Relaxed crystal structures

SiSe (Pnma), relaxed in r2SCAN+rVV10:
{"group": "Pnma", "cell": {"a": 11.265, "b": 3.605, "c": 4.263}, "sites": [["Si", "4c", 0.0288, 0.25, 0.1826], ["Se", "4c", 0.862, 0.25, 0.5117]]}
